Relaxed structures: amorphous Cu68N32

A learned potential made each cell by melting and quenching, and DFT then relaxed it at 0 K.

A cell of the glass, with its volume free (Cu68N32), relaxed in r2SCAN:
100
Lattice="11.0812 0 0 0 11.0812 0 0 0 11.0812" pbc="T T T"
Cu 2.164 10.417 0.009
N 1.578 7.907 0.094
Cu 9.718 4.229 0.195
N 7.95 6.76 0.236
Cu 10.279 10.17 0.431
Cu 2.822 2.989 0.735
Cu 0.32 6.87 0.905
Cu 7.551 8.392 0.938
Cu 1.074 1.181 1.334
Cu 8.742 2.137 1.367
N 10.453 5.423 1.464
N 9.129 9.277 1.509
Cu 0.682 4.07 1.597
N 6.537 9.852 1.557
Cu 2.231 8.586 1.676
Cu 8.4 5.89 1.784
Cu 4.591 9.768 1.769
Cu 8.325 10.886 2.09
N 1.744 2.673 2.241
N 8.209 1.482 3.035
N 3.09 9.558 3.032
Cu 3.193 1.884 3.081
Cu 9.335 8.729 3.218
Cu 10.277 4.836 3.298
Cu 6.41 9.905 3.405
Cu 8.175 3.308 3.455
N 8.348 5.162 3.501
Cu 1.685 10.725 3.562
Cu 6.455 1.452 3.67
Cu 9.817 1.008 3.877
Cu 0.977 3.182 3.946
Cu 4.127 10.864 4.008
Cu 6.637 5.225 4.109
Cu 2.45 8.202 4.116
N 4.682 1.614 4.175
Cu 8.795 6.679 4.495
N 0.367 0.429 4.586
Cu 4.413 3.495 4.624
N 2.496 4.021 5.009
N 10.671 4.072 5.007
Cu 10.549 9.942 5.041
N 5.103 5.223 5.079
Cu 3.326 5.814 5.104
N 9.441 8.372 5.064
N 6.48 10.123 5.206
Cu 1.004 5.3 5.353
N 1.846 6.997 5.407
Cu 0.037 7.551 5.424
Cu 9.955 2.562 5.824
Cu 7.667 8.647 5.793
Cu 7.716 0.229 5.875
Cu 4.98 1.481 6.007
Cu 5.423 6.827 5.959
Cu 0.976 0.976 6.266
Cu 9.799 5.159 6.307
Cu 4.971 9.771 6.269
Cu 2.344 3.024 6.528
Cu 5.92 4.36 6.545
Cu 2.938 7.967 6.554
N 9.057 1.207 6.673
N 6.182 8.157 7.005
Cu 7.777 2.39 7.269
Cu 7.488 6.701 7.35
Cu 10.087 10.909 7.368
N 3.447 9.497 7.47
Cu 3.357 0.359 7.614
N 1.972 1.684 7.744
Cu 1.511 9.616 7.706
N 4.999 1.368 7.822
N 9.175 6.025 7.864
Cu 10.028 7.696 7.875
N 6.637 3.659 8.103
N 10.784 9.359 8.276
Cu 4.977 7.48 8.398
Cu 6.893 9.151 8.41
Cu 6.3 0.44 8.685
Cu 10.202 4.737 8.718
Cu 5.059 2.928 8.888
Cu 5.952 5.243 8.902
Cu 1.24 0.603 9.117
Cu 1.878 3.01 9.236
Cu 3.888 9.592 9.307
Cu 9.209 9.739 9.29
Cu 7.916 3.443 9.458
N 0.209 3.638 9.562
Cu 8.506 6.253 9.648
N 7.482 10.405 9.669
N 4.647 6.36 9.882
Cu 0.555 8.735 9.872
N 3.596 2.874 10.109
Cu 8.366 0.891 10.171
Cu 3.882 4.708 10.205
Cu 10.813 2.004 10.313
Cu 3.102 7.211 10.429
Cu 3.923 1.084 10.626
N 8.992 2.565 10.682
Cu 5.968 10.251 10.82
N 0.477 0.243 10.871
Cu 6.178 6.722 10.858
N 4.071 10.34 11.034

A cell of the glass, with its volume free (Cu68N32), relaxed in r2SCAN:
100
Lattice="10.9691 0 0 0 10.9691 0 0 0 10.9691" pbc="T T T"
Cu 8.656 10.567 0.279
N 7.108 3.506 0.39
Cu 7.4 5.402 0.411
Cu 4.031 10.84 0.382
Cu 10.135 6.664 0.483
N 7.215 7.267 0.463
Cu 2.857 8.444 0.508
N 10.469 10.766 0.545
Cu 10.473 3.971 0.612
Cu 5.566 2.564 0.994
N 4.004 3.867 1.053
N 9.207 5.283 1.212
Cu 3.778 5.71 1.162
Cu 5.555 7.379 1.228
Cu 2.16 3.892 1.316
Cu 10.562 8.823 1.405
Cu 6.237 10.056 1.496
N 4.893 0.954 1.613
Cu 8.19 8.243 1.691
N 3.718 7.435 1.822
Cu 7.846 2.65 1.972
Cu 0.471 0.123 2.082
N 0.544 3.992 2.149
Cu 3.342 0.796 2.617
Cu 4.162 9.086 2.674
Cu 1.036 2.359 2.859
Cu 4.468 3.974 2.886
Cu 8.68 4.99 2.928
N 9.351 9.196 2.883
Cu 6.234 0.997 2.998
Cu 8.798 0.025 3.11
N 1.674 0.677 3.395
Cu 4.336 6.686 3.445
N 5.682 10.011 3.389
N 7.988 1.668 3.676
Cu 0.314 4.676 3.797
Cu 10.848 8.814 3.965
Cu 2.071 9.95 4.144
Cu 6.91 3.258 4.298
Cu 8.412 8.767 4.436
N 5.098 3.724 4.565
N 7.876 4.885 4.554
Cu 5.777 8.49 4.573
Cu 4.506 10.831 4.608
Cu 9.469 1.793 4.897
Cu 0.893 1.009 5.049
N 5.219 6.545 5.044
N 1.385 8.473 4.982
Cu 7.238 6.528 5.099
Cu 0.952 6.749 5.202
Cu 7.339 0.897 5.413
Cu 4.332 2.345 5.475
Cu 9.448 5.158 5.544
N 0.401 5.062 5.61
N 7.31 8.339 5.83
Cu 0.309 3.259 6.024
Cu 5.286 4.919 6.041
N 3.655 0.697 6.086
Cu 4.134 7.413 6.275
N 10.663 1.536 6.363
Cu 5.346 0.439 6.93
Cu 1.1 8.621 6.935
Cu 3.247 10.058 6.913
Cu 8.348 9.722 7.003
Cu 10.586 10.795 7.026
Cu 2.341 1.706 7.076
N 7.197 0.385 7.245
Cu 1.035 5.201 7.396
N 9.188 5.648 7.405
Cu 9.64 7.384 7.365
Cu 6.372 8.046 7.407
N 2.974 8.315 7.442
N 10.253 9.086 7.542
Cu 6.879 2.241 7.638
Cu 7.634 4.736 7.57
N 5.941 3.997 7.771
Cu 4.34 3.094 8.025
Cu 10.464 2.111 8.132
Cu 2.746 6.667 8.262
Cu 5.443 5.754 8.421
Cu 9.947 4.49 8.602
N 2.819 2.375 8.822
N 5.421 7.514 8.906
Cu 6.996 10.825 9.02
N 1.859 5.276 9.06
Cu 10.846 8.58 9.237
Cu 3.991 8.708 9.18
Cu 2.748 0.592 9.35
Cu 1.329 3.464 9.372
Cu 6.267 3.671 9.676
N 10.383 3.051 9.794
Cu 6.498 8.481 10.066
N 2.898 9.89 10.18
Cu 8.562 2.922 10.322
Cu 3.641 3.036 10.395
Cu 1.45 6.478 10.392
Cu 10.66 1.363 10.577
Cu 1.083 10.174 10.69
N 6.955 10.183 10.737
N 0.45 7.965 10.913

A cell of the glass, with its volume free (Cu68N32), relaxed in r2SCAN:
100
Lattice="11.0415 0 0 0 11.0415 0 0 0 11.0415" pbc="T T T"
Cu 0.868 7.288 0.175
N 0.647 1.105 0.252
N 10.612 8.587 0.261
Cu 10.952 10.409 0.484
N 8.092 1.525 0.716
Cu 7.599 5.714 0.732
Cu 9.98 1.655 0.782
N 2.82 3.391 0.767
Cu 2.184 0.383 0.943
Cu 0.963 3.08 0.874
N 10.197 3.625 0.996
Cu 2.878 5.248 1.322
N 7.845 7.457 1.309
Cu 8.155 3.342 1.442
Cu 9.388 8.554 1.619
N 3.455 10.249 1.631
Cu 3.213 8.412 1.851
Cu 7.184 0.833 2.136
Cu 3.795 3.234 2.348
Cu 10.204 4.87 2.399
N 8.261 4.955 2.541
N 3.065 6.694 2.548
Cu 1.166 6.822 2.598
Cu 4.833 10.839 2.651
Cu 7.338 6.845 2.979
Cu 2.37 10.448 3.148
Cu 4.765 6.807 3.336
N 8.891 9.171 3.299
N 10.947 6.013 3.636
N 6.235 0.292 3.666
Cu 7.236 9.782 3.756
Cu 10.498 9.859 3.766
N 4.513 3.403 4.01
Cu 8.089 3.802 3.98
N 1.038 10.516 4.342
Cu 2.626 6.298 4.434
Cu 1.296 1.277 4.537
Cu 7.424 1.374 4.548
Cu 0.634 4.542 4.483
N 6.255 6.577 4.477
Cu 5.59 4.789 4.552
Cu 2.856 3.335 4.784
Cu 8.676 8.174 4.818
N 8.582 2.52 5.279
Cu 10.346 6.574 5.266
Cu 5.149 2.458 5.443
Cu 10.375 2.552 5.445
Cu 5.795 8.192 5.363
Cu 5.577 10.811 5.434
N 1.158 3.002 5.485
Cu 7.121 6.045 6.093
Cu 1.038 10.065 6.106
N 2.413 6.433 6.256
Cu 3.504 7.969 6.256
N 8.898 7.175 6.403
N 4.743 9.373 6.4
Cu 8.02 3.661 6.576
N 5.716 1.326 6.749
Cu 1.385 1.664 6.936
Cu 1.243 7.626 7.015
Cu 0.699 4.062 7.093
Cu 3.597 10.702 7.107
Cu 7.529 1.255 7.176
Cu 10.044 8.484 7.177
Cu 5.656 4.623 7.498
Cu 3.061 5.218 7.456
Cu 9.51 5.745 7.543
N 7.513 5.064 7.649
Cu 7.743 7.977 7.671
N 0.604 9.301 7.806
Cu 10.663 11.006 7.933
N 2.517 0.795 8.112
Cu 5.497 8.967 8.102
N 9.096 0.959 8.186
Cu 9.941 2.659 8.205
Cu 3.383 2.434 8.3
N 4.128 4.129 8.51
N 10.573 4.521 8.509
Cu 8.397 10.213 8.533
Cu 5.373 1.106 8.559
Cu 2.357 9.314 8.623
N 7.104 8.92 9.144
Cu 7.711 4.608 9.414
Cu 0.926 5.494 9.376
N 4.038 9.045 9.38
Cu 10.921 8.915 9.515
Cu 1.504 0.94 9.639
Cu 8.474 1.238 9.931
Cu 5.395 4.131 9.922
Cu 3.024 4.454 10.078
Cu 6.455 10.468 10.053
Cu 3.324 7.587 10.22
Cu 10.075 4.152 10.274
N 5.225 0.808 10.432
N 2.23 6.153 10.641
Cu 7.494 8.126 10.733
Cu 4.118 10.141 10.897
Cu 3.888 2.038 10.992
Cu 6.378 2.246 11.034
N 6.906 4.132 11.021

A cell of the glass, with its volume free (Cu68N32), relaxed in r2SCAN:
100
Lattice="11.0759 0 0 0 11.0759 0 0 0 11.0759" pbc="T T T"
Cu 9.354 3.211 0.03
N 10.477 8.758 0.015
N 2.02 6.601 0.24
Cu 8.742 8.119 0.235
Cu 6.976 9.915 0.291
Cu 0.443 5.681 0.369
Cu 6.752 4.186 0.502
N 6.916 8.08 0.598
N 9.994 4.792 0.724
Cu 2.694 5.075 1.188
Cu 5.251 0.467 1.332
Cu 1.71 1.951 1.337
Cu 10.369 1.515 1.532
Cu 6.892 6.494 1.51
Cu 2.914 7.507 1.581
Cu 5.457 8.513 1.739
Cu 10.359 9.185 1.844
Cu 8.684 4.724 2.045
N 6.81 4.828 2.311
Cu 3.891 2.417 2.718
N 3.235 4.154 2.728
Cu 5.054 4.619 2.81
N 0.529 1.925 2.872
N 4 8.244 2.868
N 4.615 0.8 2.992
Cu 3.979 10.136 3.094
Cu 11.057 0.251 3.476
Cu 10.345 3.201 3.461
N 10.249 9.691 3.593
Cu 1.798 3.175 3.711
Cu 2.452 5.572 3.693
N 9.295 4.654 3.969
Cu 4.958 7.132 4.01
Cu 0.103 8.183 3.996
Cu 5.915 0.48 4.222
Cu 7.509 5.358 4.185
Cu 10.855 5.649 4.175
Cu 2.544 8.244 4.199
N 1.261 6.768 4.452
Cu 8.801 10.33 4.499
N 2.749 10.169 4.612
Cu 1.949 0.767 4.908
N 7.464 0.345 5.123
N 6.079 6.264 5.193
Cu 7.327 7.613 5.404
N 1.496 2.51 5.497
Cu 8.818 3.933 5.639
Cu 5.469 4.594 5.694
N 8.491 8.936 5.807
Cu 4.175 10.327 5.787
Cu 3.275 2.687 5.909
Cu 1.669 9.629 6.048
Cu 0.759 4.148 6.088
Cu 1.036 7.297 6.247
Cu 7.717 1.728 6.266
Cu 7.112 9.971 6.522
N 4.926 3.098 6.606
Cu 10.078 8.821 6.701
Cu 5.171 1.297 6.887
Cu 0.611 1.828 6.95
Cu 5.393 6.679 6.971
N 0.407 5.676 7.051
N 8.071 3.275 7.23
N 5.391 10.544 7.158
N 0.736 8.799 7.514
Cu 3.892 4.147 7.822
Cu 10.025 6.38 7.919
Cu 4.761 8.936 7.943
Cu 9.496 2.453 8.046
Cu 0.538 10.67 7.983
Cu 6.26 3.288 8.086
Cu 8.153 4.849 8.182
Cu 1.803 5.432 8.198
N 7.792 9.981 8.371
N 10.808 1.197 8.455
Cu 9.257 11.064 8.459
Cu 8.189 8.233 8.634
N 4.801 7.217 8.704
Cu 2.191 8.961 8.71
Cu 6.179 10.993 8.841
N 8.463 6.472 8.963
Cu 10.693 8.673 9.184
Cu 5.293 5.455 9.324
N 3.184 5.005 9.364
N 6.089 3.88 9.891
Cu 3.239 6.933 9.879
Cu 5.955 7.754 10.092
Cu 2.715 3.426 10.224
Cu 0.289 1.557 10.287
Cu 5.595 2.171 10.306
N 2.998 9.11 10.384
Cu 2.44 10.975 10.421
Cu 9.102 5.784 10.546
Cu 4.637 9.965 10.543
N 2.149 1.717 10.616
N 5.976 0.361 10.693
Cu 7.744 1.083 10.794
Cu 9.809 10.54 10.939
N 9.538 1.343 10.964
Cu 1.287 8.586 11.063

A cell of the glass, with its volume free (Cu68N32), relaxed in r2SCAN:
100
Lattice="10.9408 0 0 0 10.9408 0 0 0 10.9408" pbc="T T T"
Cu 5.443 7.793 0.037
N 3.443 4.28 0.141
Cu 7.778 5.547 0.059
Cu 0.079 8.183 0.138
N 9.177 8.341 0.259
N 2.444 0.702 0.408
Cu 4.076 10.624 0.426
Cu 9.601 0.988 0.707
Cu 6.614 1.71 0.749
N 9.279 4.937 0.958
Cu 5.634 5.449 1.085
Cu 0.921 10.613 1.23
N 4.679 9.001 1.323
N 8.284 1.997 1.38
Cu 1.942 2.175 1.423
Cu 10.887 4.338 1.691
Cu 9.504 6.678 1.729
Cu 8.506 9.158 1.812
Cu 1.883 7.348 1.863
Cu 8.323 3.764 2.139
Cu 3.272 4.393 2.152
Cu 4.539 7.303 2.264
Cu 3.082 9.515 2.323
Cu 6.105 9.634 2.361
N 1.479 3.683 2.45
N 4.756 5.426 2.71
Cu 7.847 1.142 3.043
N 9.579 7.965 3.136
N 1.444 10.25 3.071
N 7.695 10.227 3.146
Cu 0.317 8.737 3.181
Cu 1.426 5.397 3.378
Cu 2.488 0.799 3.517
Cu 6.278 4.543 3.47
N 7.338 2.979 3.613
Cu 5.64 2.191 3.703
N 1.629 7.244 3.776
Cu 8.355 6.847 3.916
Cu 1.36 2.905 4.116
N 4.038 1.552 4.195
Cu 3.283 8.073 4.293
Cu 4.516 10.689 4.274
Cu 3.951 5.563 4.378
Cu 9.069 9.343 4.383
Cu 5.882 7.296 4.517
N 7.02 5.839 4.617
N 4.983 8.929 4.656
Cu 6.726 9.792 4.975
Cu 1.17 10.207 5.022
Cu 8.004 2.566 5.256
Cu 1.381 6.679 5.601
N 1.149 2.674 5.918
Cu 3.699 1.53 6.005
N 8.285 10.098 6.002
Cu 10.312 2.232 6.129
Cu 2.062 4.248 6.099
N 3.206 5.708 6.074
Cu 7.535 6.202 6.307
Cu 4.981 8.92 6.509
Cu 10.055 10.315 6.479
Cu 1.439 1.094 6.848
N 8.57 2.096 6.949
N 0.918 10.229 6.949
Cu 4.452 4.775 7.054
Cu 7.955 8.629 7.133
Cu 0.951 8.431 7.233
Cu 3.546 7.125 7.266
N 0.633 6.591 7.367
Cu 9.75 6.677 7.632
Cu 8.051 0.411 7.663
Cu 7.135 3.001 7.697
N 3.258 1.168 7.783
Cu 0.571 4.835 7.992
N 7.941 6.918 7.983
Cu 3.722 10.341 8.144
N 5.67 3.969 8.177
Cu 4.415 2.558 8.301
Cu 9.617 2.934 8.278
N 4.296 8.55 8.26
Cu 6.677 5.594 8.518
Cu 6.053 8.944 8.756
Cu 0.482 10.431 8.822
N 7.623 9.976 8.91
N 0.261 3.419 9.156
Cu 1.164 6.938 9.186
Cu 2.524 1.1 9.52
Cu 6.376 0.181 9.676
Cu 8.478 7.518 9.7
Cu 3.185 8.288 9.734
Cu 4.82 4.652 9.774
Cu 0.174 1.694 9.889
Cu 9.146 10.027 10.012
Cu 1.885 3.711 10.094
Cu 10.078 4.289 10.344
N 6.12 6.124 10.345
N 10.785 10.874 10.606
N 5.205 1.097 10.718
Cu 4.205 2.592 10.929
Cu 2.662 5.934 10.909
N 1.852 7.599 10.881

A cell of the glass, with its volume free (Cu68N32), relaxed in r2SCAN:
100
Lattice="10.8935 0 0 0 10.8935 0 0 0 10.8935" pbc="T T T"
N 8.286 8.982 0.019
Cu 6.452 8.444 0.24
Cu 9.693 1.413 0.277
Cu 1.655 5.196 0.356
N 4.641 8.096 0.379
Cu 0.994 7.674 0.467
Cu 3.054 1.031 0.817
Cu 5.578 1.139 1.047
N 0.192 6.052 1.135
Cu 0.888 9.968 1.147
Cu 6.952 5.489 1.587
Cu 9.296 9.105 1.622
N 8.923 1.027 1.894
Cu 9.485 6.473 2.047
Cu 3.953 8.372 2.043
N 4.112 1.28 2.333
Cu 4.683 3.049 2.335
N 5.39 4.747 2.533
Cu 3.622 5.334 2.535
Cu 7.544 10.807 2.488
N 10.775 9.709 2.719
Cu 0.748 5.257 2.797
N 7.866 6.37 2.966
Cu 10.405 0.667 3.054
Cu 7.508 8.206 3.117
Cu 8.42 2.219 3.21
Cu 5.084 10.827 3.18
Cu 2.623 1.155 3.437
Cu 1.582 9.179 3.373
N 6.5 9.701 3.643
Cu 8.721 4.808 3.841
N 3.335 8.64 3.755
Cu 6.389 3.913 3.892
N 2.269 5.118 3.903
Cu 10.103 8.439 3.926
Cu 2.653 6.946 4.142
N 0.953 1.082 4.184
Cu 0.327 2.785 4.219
N 10.582 4.486 4.214
Cu 5.296 8.353 4.411
Cu 3.247 3.604 4.531
Cu 6.721 6.316 4.471
N 7.911 3.183 4.738
Cu 3.327 9.969 5.038
Cu 10.378 6.044 5.16
Cu 6.768 10.684 5.183
N 5.233 6.733 5.534
Cu 8.718 1.696 5.673
N 10.091 7.779 5.697
Cu 5.02 4.907 5.829
Cu 1.662 5.089 5.785
Cu 3.731 1.456 5.917
Cu 0.877 0.45 5.994
N 4.474 3.142 6.003
Cu 6.12 2.247 6.147
Cu 9.866 9.579 6.126
N 9.948 0.477 6.281
Cu 8.162 4.151 6.33
Cu 1.008 7.701 6.323
N 2.667 0.04 6.48
Cu 3.667 7.039 6.51
N 7.229 0.823 6.669
Cu 6.269 7.428 6.877
Cu 8.839 7.597 7.126
Cu 3.02 3.602 7.196
Cu 7.657 10.009 7.413
Cu 2.826 9.333 7.508
N 1.45 4.612 7.641
N 2.289 7.516 7.686
Cu 10.488 5.102 7.832
Cu 10.251 0.991 8.004
N 8.674 4.629 8
Cu 2.577 1.066 8.06
N 7.345 8.287 8.094
Cu 6.974 1.269 8.463
N 10.058 6.854 8.594
Cu 0.823 3.13 8.684
Cu 2.547 5.932 8.708
Cu 5.703 9.02 8.73
Cu 0.695 8.027 8.821
Cu 9.227 3.097 8.967
N 3.986 9.637 8.989
Cu 7.816 5.096 9.532
Cu 8.527 7.635 9.537
Cu 4.645 0.374 9.622
N 10.584 1.884 9.609
Cu 0.911 0.394 9.937
N 2.805 1.191 9.895
Cu 2.955 3.024 9.96
N 6.312 1.184 10.202
N 3.131 4.863 10.166
N 1.219 9.345 10.246
Cu 10.242 6.131 10.335
Cu 10.086 9.459 10.251
Cu 4.956 4.457 10.368
Cu 6.877 2.913 10.523
Cu 3.123 8.955 10.529
Cu 7.444 10.64 10.611
N 6.682 4.709 10.874
Cu 3.824 6.505 10.869
